Relaxed crystal structures

CaSnS2 (R-3m), relaxed in HSE06+D3:
{"group": "R-3m", "cell": {"a": 4.011, "c": 19.958}, "sites": [["Ca", "3a", 0, 0, 0], ["Sn", "3b", 0, 0, 0.5], ["S", "6c", 0, 0, 0.2533]]}

SrSnS2 (P21/m), relaxed in HSE06+D3:
{"group": "P2_1/m", "cell": {"a": 5.96, "b": 4.137, "c": 8.219, "beta": 91.37}, "sites": [["Sr", "2e", 0.2577, 0.25, 0.1244], ["S", "2e", 0.7567, 0.25, 0.1349], ["S", "2e", 0.3242, 0.75, 0.3687], ["Sn", "2e", 0.7516, 0.75, 0.3835]]}

BaSnS2 (P21/c), relaxed in HSE06+D3:
{"group": "P2_1/c", "cell": {"a": 11.773, "b": 6.218, "c": 6.199, "beta": 93.83}, "sites": [["Ba", "4e", 0.1404, -0.0065, 0.2703], ["S", "4e", 0.1265, 0.0107, 0.7704], ["Sn", "4e", 0.3724, 0.0046, 0.7513], ["S", "4e", 0.3886, 0.0906, 0.1559]]}

Y2Sn3S6 (C2/m), relaxed in HSE06+D3:
{"group": "C2/m", "cell": {"a": 6.883, "b": 11.918, "c": 6.925, "beta": 108.58}, "sites": [["Y", "4g", 0, 0.3367, 0], ["Sn", "2a", 0, 0, 0], ["Sn", "4h", 0, 0.1659, 0.5], ["S", "4i", 0.2713, 0, 0.7659], ["S", "8j", 0.2479, 0.1774, 0.236]]}

ThSn2S4 (P2/c), relaxed in HSE06+D3:
{"group": "P2/c", "cell": {"a": 8.246, "b": 6.712, "c": 6.695, "beta": 109.32}, "sites": [["Th", "2e", 0, 0.2254, 0.25], ["S", "4g", 0.2123, 0.028, 0.0644], ["S", "4g", 0.1934, 0.5461, 0.1381], ["Sn", "4g", 0.3804, 0.3072, 0.9912]]}

MgSnS2 (Pnma), relaxed in HSE06+D3:
{"group": "Pnma", "cell": {"a": 5.898, "b": 3.992, "c": 15.312}, "sites": [["Mg", "4c", 0.7043, 0.75, 0.1735], ["Sn", "4c", 0.1911, 0.25, 0.0598], ["S", "4c", 0.615, 0.25, 0.0916], ["S", "4c", 0.123, 0.75, 0.1716]]}

LiAlSn2S4 (P21), relaxed in HSE06+D3:
{"group": "P2_1", "cell": {"a": 7.266, "b": 5.778, "c": 8.983, "beta": 112.43}, "sites": [["Al", "2a", 0.2574, 0.704, 0.1745], ["Li", "2a", 0.6817, 0.6921, 0.0612], ["S", "2a", 0.249, 0.0979, 0.1733], ["S", "2a", 0.6885, 0.1096, 0.0447], ["S", "2a", 0.0185, 0.6134, 0.2612], ["S", "2a", 0.5535, 0.6266, 0.3817], ["Sn", "2a", -0.0014, 0.1721, 0.3093], ["Sn", "2a", 0.6015, 0.1515, 0.4008]]}

MgSnS2 (Cmc21), relaxed in HSE06+D3:
{"group": "Cmc2_1", "cell": {"a": 4.022, "b": 16.188, "c": 5.727}, "sites": [["Mg", "4a", 0, 0.0769, 0], ["Sn", "4a", 0, 0.3223, 0.0166], ["S", "4a", 0, 0.0716, 0.56], ["S", "4a", 0, 0.3421, 0.5591]]}

LiAlSn2S4 (P-1), relaxed in HSE06+D3:
{"group": "P-1", "cell": {"a": 5.819, "b": 7.922, "c": 7.828, "alpha": 75.17, "beta": 80.14, "gamma": 90.16}, "sites": [["Al", "2i", 0.7882, 0.2143, 0.1535], ["Li", "2i", 0.7758, 0.7076, 0.1672], ["S", "2i", 0.1828, 0.2167, 0.1496], ["S", "2i", 0.2168, 0.7149, 0.1424], ["S", "2i", 0.6636, 0.941, 0.3024], ["S", "2i", 0.6583, 0.4066, 0.3078], ["Sn", "2i", 0.2183, 0.9116, 0.3769], ["Sn", "2i", 0.2093, 0.4065, 0.37]]}

MgSnS2 (P21/m), relaxed in HSE06+D3:
{"group": "P2_1/m", "cell": {"a": 5.603, "b": 3.758, "c": 7.651, "beta": 82.27}, "sites": [["Mg", "2e", 0.2385, 0.25, 0.1076], ["S", "2e", 0.7184, 0.25, 0.1251], ["S", "2e", 0.1712, 0.75, 0.3267], ["Sn", "2e", 0.7203, 0.75, 0.3932]]}

MgSnS2 (Pnma), relaxed in r2SCAN:
{"group": "Pnma", "cell": {"a": 6.163, "b": 4.036, "c": 15.705}, "sites": [["Mg", "4c", 0.7125, 0.75, 0.1745], ["Sn", "4c", 0.2024, 0.25, 0.0656], ["S", "4c", 0.6088, 0.25, 0.0978], ["S", "4c", 0.116, 0.75, 0.1734]]}

CaSnS2 (P21/m), relaxed in HSE06+D3:
{"group": "P2_1/m", "cell": {"a": 5.762, "b": 3.995, "c": 7.952, "beta": 84.16}, "sites": [["Ca", "2e", 0.2313, 0.25, 0.1119], ["S", "2e", 0.7278, 0.25, 0.1388], ["S", "2e", 0.1693, 0.75, 0.3492], ["Sn", "2e", 0.729, 0.75, 0.3972]]}

ZnSnS2 (Pnma), relaxed in HSE06+D3:
{"group": "Pnma", "cell": {"a": 6.008, "b": 3.849, "c": 14.908}, "sites": [["Zn", "4c", 0.7112, 0.75, 0.174], ["Sn", "4c", 0.1892, 0.25, 0.0616], ["S", "4c", 0.6055, 0.25, 0.097], ["S", "4c", 0.1022, 0.75, 0.1766]]}
